Relaxed surfaces of LiAl12 (I4/mmm)

Miller indices refer to the conventional cell with roughly a = 9.2 Å, c = 5.3 Å. A slab's termination, or an adsorbate's site, needn't be the most stable one. Unless it was free, the lattice is the bulk crystal's, which may come from another functional.

A (110) slab (24 Al and 2 Li atoms), relaxed in r2SCAN with the first 13 atoms held:
26
Lattice="5.3027 0 0 2.6514 6.5242 0 0 0 25.6959" pbc="T T F"
Al 5.303 1.679 5.923
Al 2.651 4.845 5.923
Al 2.651 2.25 6.687
Al 5.303 4.275 6.687
Al 1.315 0 7.596
Al 3.988 0 7.596
Al 5.303 2.291 8.659
Al 2.651 4.234 8.659
Al 2.651 1.413 9.479
Al 5.303 5.112 9.479
Li 0 0 10.892
Al 1.326 3.262 10.892
Al 3.977 3.262 10.892
Al 2.651 1.431 12.294
Al 5.303 5.093 12.294
Al 5.303 2.266 13.166
Al 2.651 4.258 13.166
Al 1.326 0 14.122
Al 3.977 0 14.122
Al 2.651 2.336 15.084
Al 5.303 4.188 15.084
Al 5.303 1.463 15.95
Al 2.651 5.061 15.95
Li 2.651 0 16.853
Al 1.326 3.262 17.461
Al 3.977 3.262 17.461

A (110) slab with O added as an adsorbate (48 Al, 4 Li and 1 O atoms), relaxed in r2SCAN with the first 26 atoms held:
53
Lattice="2.6514 6.5242 0 -7.9541 6.5242 0 0 0 25.6959" pbc="T T F"
Al 0 1.679 5.923
Al -2.651 4.845 5.923
Al -2.651 8.203 5.923
Al -5.303 11.369 5.923
Al -2.651 2.25 6.687
Al 0 4.275 6.687
Al -5.303 8.774 6.687
Al -2.651 10.799 6.687
Al -6.639 6.524 7.596
Al -3.966 6.524 7.596
Al -1.337 6.524 7.596
Al 1.337 6.524 7.596
Al 0 2.291 8.659
Al -2.651 4.234 8.659
Al -2.651 8.815 8.659
Al -5.303 10.758 8.659
Al -5.303 5.112 9.479
Al 0 5.112 9.479
Al -5.303 7.937 9.479
Al 0 7.937 9.479
Li 0 0 10.892
Al -3.977 3.262 10.892
Al -1.326 3.262 10.892
Al 1.326 3.262 10.892
Li -2.651 6.524 10.892
Al -3.977 9.786 10.892
Al -5.286 5.093 12.287
Al -0.028 5.113 12.272
Al -5.275 7.935 12.272
Al -0.017 7.955 12.287
Al -0.001 2.318 13.167
Al -2.639 4.238 13.171
Al -2.664 8.81 13.171
Al -5.302 10.73 13.167
Al -6.65 6.523 14.039
Al 1.347 6.526 14.039
Al -3.982 6.517 14.109
Al -1.321 6.531 14.109
Al -2.609 2.285 15.113
Al 0.03 4.267 15.08
Al -5.333 8.781 15.08
Al -2.693 10.763 15.113
Al -2.672 5.076 15.924
Al -2.631 7.972 15.924
Al -0.017 1.484 15.962
Al -5.286 11.565 15.962
O 0 0 17.03
Al -3.977 3.262 17.438
Al 1.326 3.262 17.422
Al -1.313 3.388 17.44
Li 0.76 6.452 17.411
Li -6.063 6.596 17.411
Al -3.99 9.66 17.44

A (110) slab with O added as an adsorbate (48 Al, 4 Li and 1 O atoms), relaxed in r2SCAN with the first 26 atoms held:
53
Lattice="2.6514 6.5242 0 -7.9541 6.5242 0 0 0 25.6959" pbc="T T F"
Al 0 1.679 5.923
Al -2.651 4.845 5.923
Al -2.651 8.203 5.923
Al -5.303 11.369 5.923
Al -2.651 2.25 6.687
Al 0 4.275 6.687
Al -5.303 8.774 6.687
Al -2.651 10.799 6.687
Al -6.639 6.524 7.596
Al -3.966 6.524 7.596
Al -1.337 6.524 7.596
Al 1.337 6.524 7.596
Al 0 2.291 8.659
Al -2.651 4.234 8.659
Al -2.651 8.815 8.659
Al -5.303 10.758 8.659
Al -5.303 5.112 9.479
Al 0 5.112 9.479
Al -5.303 7.937 9.479
Al 0 7.937 9.479
Li 0 0 10.892
Al -3.977 3.262 10.892
Al -1.326 3.262 10.892
Al 1.326 3.262 10.892
Li -2.651 6.524 10.892
Al -3.977 9.786 10.892
Al -5.292 5.116 12.293
Al -0.018 5.117 12.29
Al -5.291 7.963 12.318
Al 0.001 7.962 12.309
Al -2.631 4.292 13.148
Al -0.013 2.275 13.184
Al -2.65 8.769 13.153
Al -5.31 10.75 13.167
Al -6.64 6.518 14.101
Al 1.333 6.506 14.108
Al -3.985 6.537 14.177
Al -1.32 6.541 14.158
Al -2.585 2.319 15.031
Al -2.665 10.718 14.991
Al 0.009 4.192 15.099
Al -5.342 8.788 15.103
Al -2.626 4.995 15.895
Al -5.325 11.527 15.895
Al 0.026 1.401 15.966
Al -2.648 8.013 15.988
Li 0.005 6.599 16.843
Al -1.311 3.208 17.465
Al -3.919 3.256 17.495
Al -6.6 9.73 17.474
Al -3.985 9.822 17.498
Li -5.251 5.846 17.567
O -2.614 10.615 18.31

A (110) slab (48 Al and 4 Li atoms), relaxed in r2SCAN with the first 26 atoms held:
52
Lattice="2.6514 6.5242 0 -7.9541 6.5242 0 0 0 25.6959" pbc="T T F"
Al 0 1.679 5.923
Al -2.651 4.845 5.923
Al -2.651 8.203 5.923
Al -5.303 11.369 5.923
Al -2.651 2.25 6.687
Al 0 4.275 6.687
Al -5.303 8.774 6.687
Al -2.651 10.799 6.687
Al -6.639 6.524 7.596
Al -3.966 6.524 7.596
Al -1.337 6.524 7.596
Al 1.337 6.524 7.596
Al 0 2.291 8.659
Al -2.651 4.234 8.659
Al -2.651 8.815 8.659
Al -5.303 10.758 8.659
Al -5.303 5.112 9.479
Al 0 5.112 9.479
Al -5.303 7.937 9.479
Al 0 7.937 9.479
Li 0 0 10.892
Al -3.977 3.262 10.892
Al -1.326 3.262 10.892
Al 1.326 3.262 10.892
Li -2.651 6.524 10.892
Al -3.977 9.786 10.892
Al -5.305 5.098 12.297
Al -0.002 5.097 12.3
Al -5.299 7.958 12.304
Al 0.001 7.958 12.301
Al -0.011 2.263 13.167
Al -2.639 4.273 13.162
Al -2.664 8.783 13.163
Al -5.291 10.79 13.167
Al -6.629 6.53 14.119
Al -3.978 6.519 14.123
Al -1.325 6.534 14.121
Al 1.328 6.523 14.116
Al -2.639 2.339 15.058
Al -0.012 4.196 15.066
Al -5.29 8.855 15.07
Al -2.665 10.711 15.056
Al 0.009 1.465 15.933
Al -2.653 5.058 15.931
Al -2.648 7.992 15.937
Al -5.314 11.584 15.93
Li -5.303 6.492 16.828
Li 0.002 6.547 16.827
Al -3.978 3.269 17.435
Al -1.328 3.256 17.441
Al 1.324 3.263 17.438
Al -3.976 9.798 17.442
